Relaxed surfaces of Ca2PdC6 (R-3m)

Miller indices refer to the conventional cell with roughly a = 4.3 Å, c = 23.6 Å. A slab's termination, or an adsorbate's site, needn't be the most stable one. Unless it was free, the lattice is the bulk crystal's, which may come from another functional.

A (0001) slab (12 C, 4 Ca and 2 Pd atoms), relaxed in r2SCAN with the first 8 atoms held:
18
Lattice="4.2991 0 0 -2.1495 3.7231 0 0 0 28.3023" pbc="T T F"
Pd 2.15 1.241 11.429
Ca 0 2.482 12.954
C -0.716 1.242 15.348
C 0.716 1.242 15.348
C -1.432 2.482 15.348
C 1.432 2.482 15.348
C -0.716 3.722 15.348
C 0.716 3.722 15.348
C 1.432 0 7.465
C 2.867 0 7.465
C -0.716 1.24 7.465
C 0.716 1.24 7.465
C -1.433 2.483 7.465
C 1.433 2.483 7.465
Ca 0 0 9.927
Ca 0 2.482 17.765
Pd 0 0 19.345
Ca 2.15 1.241 20.727

A (1 1 -2 12) slab (48 C, 16 Ca and 8 Pd atoms), relaxed in r2SCAN with the first 27 atoms held:
72
Lattice="7.4462 0 0 2.4821 11.6348 0 0 0 26.2838" pbc="T T F"
C 2.481 9.502 11.372
C 4.964 9.503 11.371
C 7.447 9.502 11.372
Ca 4.964 5.771 11.533
Pd 3.723 3.156 11.854
Ca 2.482 0.54 12.176
C 2.481 8.444 12.337
C 4.964 8.443 12.338
C 7.447 8.444 12.337
C 3.724 7.914 12.82
C 6.204 7.914 12.82
C 8.687 7.915 12.819
Ca 1.241 4.183 12.981
Pd 7.446 1.567 13.303
Ca 8.687 10.586 13.624
C 3.724 6.855 13.785
C 6.204 6.855 13.785
C 8.687 6.854 13.786
C 2.481 6.325 14.268
C 4.964 6.326 14.267
C 7.447 6.325 14.268
Ca 4.964 2.594 14.429
Pd 6.205 11.613 14.751
Ca 4.964 8.998 15.072
C 2.481 5.267 15.233
C 4.964 5.266 15.234
C 7.447 5.267 15.233
Ca 5.329 3.904 7.796
C 6.22 1.809 8.298
C 1.242 1.857 8.37
C 3.739 1.954 8.483
C 7.459 1.185 8.625
C 4.97 1.227 8.68
C 2.486 1.265 8.726
Pd 6.332 6.442 8.807
Ca 4.962 8.865 8.763
Pd 3.671 6.333 9.011
Ca 2.176 3.87 9.131
C 2.485 11.614 9.435
C 2.49 0.003 9.462
C 7.451 11.629 9.455
C 3.724 11.075 9.9
C 6.212 11.086 9.92
C 8.689 11.074 9.891
Ca 8.673 7.344 10.109
Pd 7.328 4.699 10.507
Ca 6.207 2.087 10.835
C 3.723 10.015 10.875
C 6.206 10.015 10.877
C 8.687 10.023 10.876
C 1.239 4.744 15.727
C 3.72 4.753 15.729
C 6.205 4.751 15.729
Ca 1.188 0.963 15.779
Pd 2.721 9.826 16.385
Ca 8.63 7.425 16.45
C 1.236 3.682 16.704
C 3.712 3.674 16.681
C 6.201 3.69 16.705
C 2.473 3.124 17.136
C 4.951 3.123 17.139
C 7.441 3.143 17.162
Ca 7.699 10.89 17.391
Pd 6.066 8.42 17.602
C 4.954 1.845 17.849
Ca 4.961 5.908 17.761
C 2.47 1.888 17.905
C 7.429 1.927 17.956
C 3.7 1.155 18.091
C 6.201 1.24 18.178
C 1.222 1.305 18.287
Ca 4.553 10.809 18.715

A (10-17) slab (60 C, 20 Ca and 10 Pd atoms), relaxed in r2SCAN:
90
Lattice="8.5982 0 0 -2.1495 11.7008 0 0 0 27.4906" pbc="T T F"
Ca 2.151 0.362 7.833
Ca 6.447 0.28 8.061
C 0.699 2.262 8.231
C 3.6 2.264 8.229
C 5.006 2.255 8.235
C 7.892 2.253 8.238
C 1.416 3.375 8.779
C 2.883 3.376 8.777
C 5.717 3.373 8.781
C 7.181 3.371 8.783
Pd -0.001 9.691 9.233
C -0.717 4.375 9.508
C 0.718 4.376 9.508
C 3.581 4.381 9.503
C 5.017 4.38 9.502
Ca 2.134 7.936 9.521
Ca 6.467 7.931 9.517
Pd 2.361 10.735 9.923
Pd 6.231 10.726 9.921
C 1.434 5.338 10.312
C 2.864 5.342 10.307
C 5.735 5.341 10.306
C 7.164 5.337 10.311
Ca 0.001 1.842 10.709
Ca 4.298 1.853 10.711
C -0.715 6.255 11.149
C 0.715 6.256 11.15
C 3.585 6.268 11.137
C 5.014 6.268 11.136
Ca 0.001 10.589 11.942
C 1.434 7.146 12.021
C 7.164 7.146 12.02
C 2.864 7.151 12.017
C 5.734 7.152 12.017
Ca 4.297 10.602 12.029
Pd 2.151 1.741 12.671
Pd 6.448 1.758 12.672
Ca 2.149 4.612 12.924
Ca 6.448 4.617 12.929
C -0.717 8.042 12.883
C 0.717 8.043 12.883
C 3.581 8.041 12.886
C 5.017 8.04 12.886
C -1.431 8.941 13.741
C 1.43 8.941 13.741
C 2.869 8.933 13.75
C 5.73 8.933 13.75
Ca 0 1.555 14.561
Ca 4.299 1.561 14.567
C -0.718 9.833 14.605
C 0.718 9.833 14.605
C 3.582 9.83 14.608
C 5.017 9.831 14.608
Pd 0.001 4.415 14.819
Pd 4.298 4.431 14.82
Ca 0.002 7.271 15.462
Ca 4.298 7.284 15.549
C -1.435 10.722 15.474
C 1.435 10.722 15.474
C 2.865 10.727 15.47
C 5.733 10.727 15.47
C 3.584 11.618 16.341
C 5.014 11.618 16.341
C -0.715 11.605 16.354
C 0.715 11.605 16.354
Ca 2.151 4.32 16.779
Ca 6.447 4.331 16.781
C 0.714 0.831 17.185
C 3.585 0.831 17.184
C 5.014 0.835 17.179
C 7.883 0.835 17.18
Pd 1.938 7.138 17.567
Pd 6.666 7.147 17.569
C 1.431 1.792 17.989
C 2.867 1.792 17.988
C 5.731 1.796 17.982
C 7.166 1.797 17.983
Ca 2.165 9.937 17.97
Ca 6.43 9.943 17.974
Pd 4.3 8.182 18.257
C 0.732 2.8 18.71
C 3.566 2.796 18.714
C 5.032 2.798 18.712
C 7.866 2.801 18.708
C 1.443 3.918 19.255
C 2.848 3.908 19.262
C 5.75 3.91 19.259
C 7.155 3.919 19.253
Ca 0.001 5.893 19.429
Ca 4.297 5.81 19.657

A (01-15) slab (48 C, 16 Ca and 8 Pd atoms), relaxed in r2SCAN with the first 22 atoms held:
72
Lattice="4.2991 0 0 0 19.9945 0 0 0 26.6965" pbc="T T F"
C 0.718 0.754 11.889
C 3.582 0.754 11.889
C 1.432 10.751 11.889
C 2.867 10.751 11.889
C 0.716 9.981 12.861
C 3.583 9.981 12.861
C 1.434 19.978 12.861
C 2.866 19.978 12.861
Pd 0 4.597 13.348
Ca 2.15 6.563 13.322
Pd 2.15 14.594 13.348
Ca 0 16.56 13.322
Ca 2.15 2.631 13.375
Ca 0 12.628 13.375
C 1.434 9.21 13.835
C 2.866 9.21 13.835
C 0.716 19.207 13.835
C 3.583 19.207 13.835
C 0.718 8.44 14.808
C 3.582 8.44 14.808
C 1.432 18.437 14.808
C 2.867 18.437 14.808
Ca 2.15 5.648 7.252
Ca 0 15.957 7.685
C 0.695 3.821 8.012
C 3.604 3.821 8.012
C 1.449 14.117 8.257
C 2.851 14.117 8.257
Pd 0 7.138 8.475
C 1.418 2.959 8.889
C 2.881 2.959 8.889
C 0.733 13.143 9.026
C 3.566 13.143 9.026
C 0.715 2.217 9.878
C 3.584 2.217 9.878
C 1.433 12.306 9.938
C 2.866 12.306 9.938
Pd 2.15 6.944 10.189
Ca 0 4.952 10.382
Pd 0 17.039 10.397
Ca 2.15 18.885 10.395
Ca 0 8.851 10.52
Ca 2.15 15.029 10.58
C 1.434 1.496 10.897
C 2.865 1.496 10.897
C 0.716 11.518 10.911
C 3.583 11.518 10.911
C 1.434 7.673 15.786
C 2.866 7.673 15.786
C 0.715 17.695 15.799
C 3.584 17.695 15.799
Ca 0 4.162 16.117
Ca 2.15 10.34 16.177
Ca 0 0.306 16.301
Pd 2.15 2.152 16.299
Ca 2.15 14.239 16.315
Pd 0 12.247 16.507
C 0.717 6.885 16.758
C 3.582 6.885 16.758
C 1.434 16.974 16.819
C 2.865 16.974 16.819
C 1.417 6.048 17.671
C 2.882 6.048 17.671
C 0.732 16.232 17.807
C 3.567 16.232 17.807
Pd 2.15 12.053 18.222
C 0.701 5.074 18.44
C 3.598 5.074 18.44
C 1.454 15.37 18.684
C 2.845 15.37 18.684
Ca 2.15 3.234 19.011
Ca 0 13.543 19.444

A (11-29) slab (42 C, 14 Ca and 7 Pd atoms), relaxed in r2SCAN:
63
Lattice="7.4462 0 0 -1.241 10.1501 0 0 0 26.9172" pbc="T T F"
Ca 6.525 0.49 7.762
Pd 5.048 2.966 8.53
C 6.22 8.631 8.508
C 1.244 8.699 8.592
C 3.741 8.785 8.669
C 0.015 8.055 8.912
C 2.489 8.132 8.996
C 4.974 8.089 8.953
Ca 3.471 0.618 9.141
Ca 2.545 4.146 9.427
C 0.006 6.946 9.852
C 2.494 6.957 9.862
C 4.973 6.963 9.875
Pd 0.956 1.79 9.993
C 1.245 6.453 10.366
C 3.735 6.472 10.39
C 6.212 6.47 10.376
Ca 6.203 9.29 10.951
Ca 6.075 2.804 11.125
C 1.245 5.53 11.471
C 3.729 5.527 11.474
C 6.211 5.547 11.481
Pd 4.875 0.292 11.87
C 0.002 5.094 12.029
C 2.485 5.083 12.023
C 4.971 5.105 12.042
Ca 2.497 7.886 12.453
Ca 2.369 1.516 12.743
C 0.001 4.206 13.168
C 2.482 4.216 13.176
C 4.967 4.229 13.185
Pd 0 9.08 13.459
C 1.24 3.803 13.749
C 3.72 3.781 13.732
C 6.205 3.794 13.742
Ca 6.318 6.494 14.175
Ca 6.191 0.123 14.464
C 1.239 2.915 14.888
C 3.717 2.904 14.875
C 6.203 2.926 14.895
Pd 3.812 7.718 15.047
C -0.004 2.479 15.446
C 2.476 2.462 15.436
C 4.958 2.483 15.443
Ca 2.612 5.206 15.793
Ca 1.244 8.869 15.967
C 2.476 1.539 16.542
C 4.952 1.538 16.528
C -0.004 1.556 16.551
Pd 0.285 6.219 16.925
C 3.714 1.046 17.043
C 1.235 1.063 17.065
C 6.193 1.053 17.055
Ca 6.142 3.863 17.49
Ca 5.216 7.391 17.776
C 4.957 10.028 17.922
C -0.015 10.104 18.005
C 2.472 10.07 17.964
C 3.705 9.374 18.248
C 6.202 9.461 18.326
Pd 3.639 5.044 18.387
C 1.226 9.529 18.409
Ca 2.162 7.52 19.155

A (01-18) slab (60 C, 20 Ca and 10 Pd atoms), relaxed in r2SCAN with the first 34 atoms held:
90
Lattice="8.5982 0 0 0 12.6496 0 0 0 26.5553" pbc="T T F"
C 1.434 8.754 11.354
C 2.866 8.754 11.354
C 5.733 8.754 11.354
C 7.165 8.754 11.354
C 0.716 7.779 12.124
C 3.583 7.779 12.124
C 5.015 7.779 12.124
C 7.882 7.779 12.124
Ca 2.15 11.211 12.465
Ca 6.449 11.211 12.465
Pd 0 0.48 12.893
Pd 4.299 0.48 12.893
C 1.432 6.805 12.893
C 2.867 6.805 12.893
C 5.731 6.805 12.893
C 7.166 6.805 12.893
Ca 2.15 2.399 13.32
Ca 6.449 2.399 13.32
C 0.716 5.832 13.661
C 3.583 5.832 13.661
C 5.015 5.832 13.661
C 7.882 5.832 13.661
C 1.434 4.856 14.431
C 2.866 4.856 14.431
C 5.733 4.856 14.431
C 7.165 4.856 14.431
Ca 0 8.289 14.772
Ca 4.299 8.289 14.772
C 0.718 3.883 15.2
C 3.582 3.883 15.2
C 5.017 3.883 15.2
C 7.881 3.883 15.2
Pd 2.15 10.208 15.2
Pd 6.449 10.208 15.2
Ca 2.447 2.308 7.275
Ca 6.148 2.309 7.281
C 0.679 0.827 7.432
C 7.92 0.831 7.436
Ca 2.121 5.944 8.154
Ca 6.477 5.942 8.157
C 1.439 12.603 8.302
C 7.159 12.606 8.307
C 2.846 0.126 8.456
C 5.754 0.13 8.465
Pd 0.003 4.18 8.498
Pd 4.296 4.238 8.483
C 0.714 11.59 9.011
C 7.885 11.591 9.011
C 3.56 11.757 9.126
C 5.039 11.759 9.128
C 1.439 10.648 9.791
C 7.16 10.648 9.792
C 2.871 10.691 9.809
C 5.728 10.691 9.811
Ca 0.003 1.496 10.066
Ca 4.295 1.509 10.119
Pd 2.159 3.605 10.142
Pd 6.439 3.61 10.137
C 0.718 9.696 10.569
C 3.581 9.72 10.583
C 5.017 9.72 10.585
C 7.88 9.697 10.571
Ca 0.003 5.165 11.199
Ca 4.297 5.2 11.21
Ca 0.006 12.046 15.623
Ca 4.291 12.027 15.647
C 1.43 2.931 16
C 2.861 2.932 16
C 5.729 2.945 16.014
C 7.162 2.945 16.016
C 0.71 1.964 16.79
C 3.574 1.969 16.796
C 5.003 1.989 16.8
C 7.879 1.981 16.796
Ca 6.56 5.421 16.931
Pd 2.5 8.165 16.895
Ca 2.069 5.422 16.974
C 1.395 0.94 17.516
C 2.881 0.945 17.522
C 5.719 0.991 17.512
C 7.156 0.981 17.502
Pd 0.005 7.289 17.465
Ca 6.317 9.045 17.946
C 7.874 12.503 18.03
C 7.122 11.273 18.149
C 0.697 12.506 18.087
C 3.571 12.52 18.113
C 4.994 12.528 18.058
C 5.728 11.295 18.175
Ca 2.11 10.571 18.428

A (1 2 -3 14) slab (60 C, 20 Ca and 10 Pd atoms), relaxed in r2SCAN with the first 35 atoms held:
90
Lattice="10.2257 0 0 0 11.3743 0 0 0 26.0671" pbc="T T F"
Ca 3.872 8.937 11.006
C 6.912 3.522 11.106
C 6.913 11.104 11.105
C 6.612 1.083 11.465
C 6.61 8.666 11.466
Pd 1.498 10.562 11.465
C 6.31 6.228 11.825
C 6.309 10.019 11.825
Ca 9.35 0.812 11.924
Ca 2.968 1.625 12.085
C 6.009 3.792 12.184
C 6.008 7.584 12.185
C 5.707 1.354 12.545
Pd 0.594 3.25 12.544
C 5.708 5.145 12.543
C 5.406 2.707 12.904
C 5.406 10.29 12.903
Ca 8.446 4.875 13.003
Ca 2.064 5.687 13.164
C 5.104 0.272 13.263
C 5.105 7.854 13.263
C 4.803 5.417 13.624
Pd 9.916 7.312 13.623
C 4.804 9.208 13.622
C 4.502 2.978 13.982
C 4.502 6.77 13.983
Ca 7.543 8.937 14.082
Ca 1.161 9.749 14.242
C 4.201 0.542 14.341
C 4.201 4.334 14.342
Pd 9.013 0 14.701
C 3.9 1.896 14.701
C 3.899 9.479 14.702
C 3.599 7.04 15.061
C 3.598 10.832 15.062
Ca 1.585 8.343 7.747
C 0.115 1.425 8.08
C 9.819 2.634 8.139
Pd 4.199 9.641 8.311
C 10.124 10.272 8.342
C 9.642 0.217 8.512
C 9.664 7.838 8.559
Ca 2.075 0.152 8.682
C 9.29 9.187 8.828
Ca 5.728 0.663 8.89
C 9.321 5.404 8.875
C 8.76 2.992 9.004
C 8.913 6.759 9.106
Ca 1.115 4.096 9.328
C 8.488 0.531 9.357
Pd 3.612 2.494 9.424
C 8.493 4.366 9.355
C 8.146 1.896 9.696
C 8.19 9.469 9.73
Ca 4.81 4.973 9.951
C 7.843 7.044 10.04
C 7.854 10.821 10.058
Pd 2.48 6.58 10.236
C 7.498 4.613 10.371
C 7.538 8.391 10.392
C 7.215 5.961 10.738
C 7.225 2.168 10.765
Ca 0.069 8.054 11.004
Ca 6.644 1.593 15.166
Ca 0.2 2.502 15.165
C 3.289 4.602 15.42
C 3.287 8.394 15.419
C 2.974 5.953 15.748
C 2.98 2.175 15.774
Pd 8.063 4.045 15.877
C 2.662 3.522 16.12
C 2.627 11.109 16.09
Ca 5.699 5.538 16.204
C 2.314 1.097 16.42
C 2.214 8.636 16.387
C 1.856 6.221 16.627
C 1.848 10.042 16.664
Ca 9.47 6.613 16.83
C 1.422 7.578 16.849
Pd 6.852 8.017 16.763
C 1.585 3.815 17.048
C 1.106 5.15 17.181
C 0.551 10.393 17.156
C 1.199 1.404 17.289
Ca 4.689 9.859 17.273
C 0.214 0.339 17.458
Ca 8.455 10.273 17.482
C 0.85 2.732 17.614
Pd 6.289 0.777 17.861
Ca 8.825 2.238 18.23
